Relaxed surfaces of ScAuGe (F-43m)

Miller indices refer to the conventional cell with roughly a = 6.2 Å. A slab's termination, or an adsorbate's site, needn't be the most stable one. Unless it was free, the lattice is the bulk crystal's, which may come from another functional.

A (100) slab (10 Au, 10 Ge and 10 Sc atoms), relaxed in r2SCAN:
30
Lattice="6.2344 0 0 0 6.2344 0 0 0 30.4861" pbc="T T F"
Au 1.559 4.676 8.09
Ge 3.202 0.085 8.977
Sc 5.958 0.277 9.033
Sc 3.394 2.841 9.033
Ge 6.15 3.033 8.977
Au 1.559 1.559 10.586
Au 4.676 4.676 10.586
Sc 3.121 0.004 12.122
Ge 6.229 0.006 12.125
Ge 3.123 3.112 12.125
Sc 6.231 3.114 12.122
Au 4.676 1.559 13.688
Au 1.559 4.676 13.676
Sc 0.005 0 15.243
Ge 3.117 0 15.243
Ge 0 3.117 15.243
Sc 3.112 3.117 15.243
Au 1.559 1.559 16.81
Au 4.676 4.676 16.798
Ge 3.123 3.123 18.361
Sc 6.231 3.121 18.364
Sc 3.121 6.231 18.364
Ge 6.229 6.229 18.361
Au 4.676 1.559 19.9
Au 1.559 4.676 19.901
Ge 6.15 3.202 21.509
Sc 3.394 3.394 21.453
Sc 5.958 5.958 21.453
Ge 3.202 6.15 21.509
Au 1.559 1.559 22.396

A (100) slab (5 Au, 5 Ge and 5 Sc atoms), relaxed in r2SCAN with the first 6 atoms held:
15
Lattice="4.4084 0 0 0 4.4084 0 0 0 28.9275" pbc="T T F"
Au 0 2.204 12.126
Ge 0 0 13.684
Sc 2.204 2.204 13.684
Au 2.204 0 15.243
Sc 0 0 16.802
Ge 2.204 2.204 16.802
Ge 0 0 7.425
Sc 2.204 2.204 7.431
Au 2.204 0 9.029
Sc 0 0 10.558
Ge 2.204 2.204 10.57
Au 0 2.204 18.344
Sc 2.204 2.204 19.847
Ge 0 0 20.045
Au 2.204 0 21.343

A (111) slab (4 Au, 4 Ge and 4 Sc atoms), relaxed in r2SCAN with the first 6 atoms held:
12
Lattice="4.4084 0 0 -2.2042 3.8178 0 0 0 27.4981" pbc="T T F"
Ge 2.204 1.273 11.049
Au 0 0 11.949
Sc 0 2.545 12.849
Ge 0 0 14.649
Au 0 2.545 15.549
Sc 2.204 1.273 16.449
Ge 0 2.545 7.812
Au 2.204 1.273 8.283
Sc 0 0 9.205
Ge 0 2.545 18.233
Au 2.204 1.273 19.222
Sc 0 0 19.897

A (331) slab (10 Au, 10 Ge and 10 Sc atoms), relaxed in r2SCAN with the first 12 atoms held:
30
Lattice="4.4084 0 0 2.2042 9.6079 0 0 0 28.4877" pbc="T T F"
Ge 4.408 4.045 11.741
Au 2.204 2.528 12.098
Sc 4.408 1.011 12.456
Ge 2.204 7.585 13.171
Au 4.408 6.068 13.529
Sc 2.204 4.551 13.886
Ge 2.204 1.517 14.601
Au 0 0 14.959
Sc 4.408 8.091 15.317
Ge 4.408 5.057 16.032
Au 2.204 3.54 16.389
Sc 4.408 2.023 16.747
Ge 4.415 2.868 7.866
Au 2.21 1.675 8.167
Sc 2.21 9.578 8.27
Au 4.412 5.389 8.517
Ge 2.208 6.81 8.655
Sc 2.208 4.057 9.655
Ge 2.207 0.404 10.404
Au 2.207 8.517 10.743
Sc 4.411 6.863 10.896
Ge 2.204 8.611 17.513
Au 4.408 7.062 17.809
Sc 2.204 5.506 18.256
Ge 2.204 2.584 18.872
Au 4.408 1.042 19.372
Sc 4.408 9.135 19.622
Sc 4.408 3.631 20.304
Ge 4.408 6.49 20.499
Au 2.204 5.453 20.959

A (311) slab (8 Au, 8 Ge and 8 Sc atoms), relaxed in r2SCAN with the first 10 atoms held:
24
Lattice="4.4084 0 0 -2.2042 7.3105 0 0 0 29.4681" pbc="T T F"
Ge 2.204 5.981 11.679
Sc 2.204 0.665 12.619
Au 0 5.317 13.089
Ge 0 2.658 13.559
Sc 2.204 4.652 14.499
Au 2.204 1.994 14.969
Ge 0 6.646 15.439
Sc 0 1.329 16.379
Au 2.204 5.981 16.849
Ge 2.204 3.323 17.319
Au 2.204 0.567 7.827
Ge -0.001 5.314 7.91
Au 2.203 4.091 8.506
Sc 2.204 6.787 9.103
Ge 2.204 2.002 9.89
Sc 0 4.152 10.492
Au 0 1.405 11.205
Sc 0 5.339 18.275
Au 0 2.66 18.693
Ge 0 0.068 19.231
Sc 2.204 2.184 20.28
Au 0 6.785 20.618
Ge 0 3.963 21.03
Sc 2.204 5.528 21.533
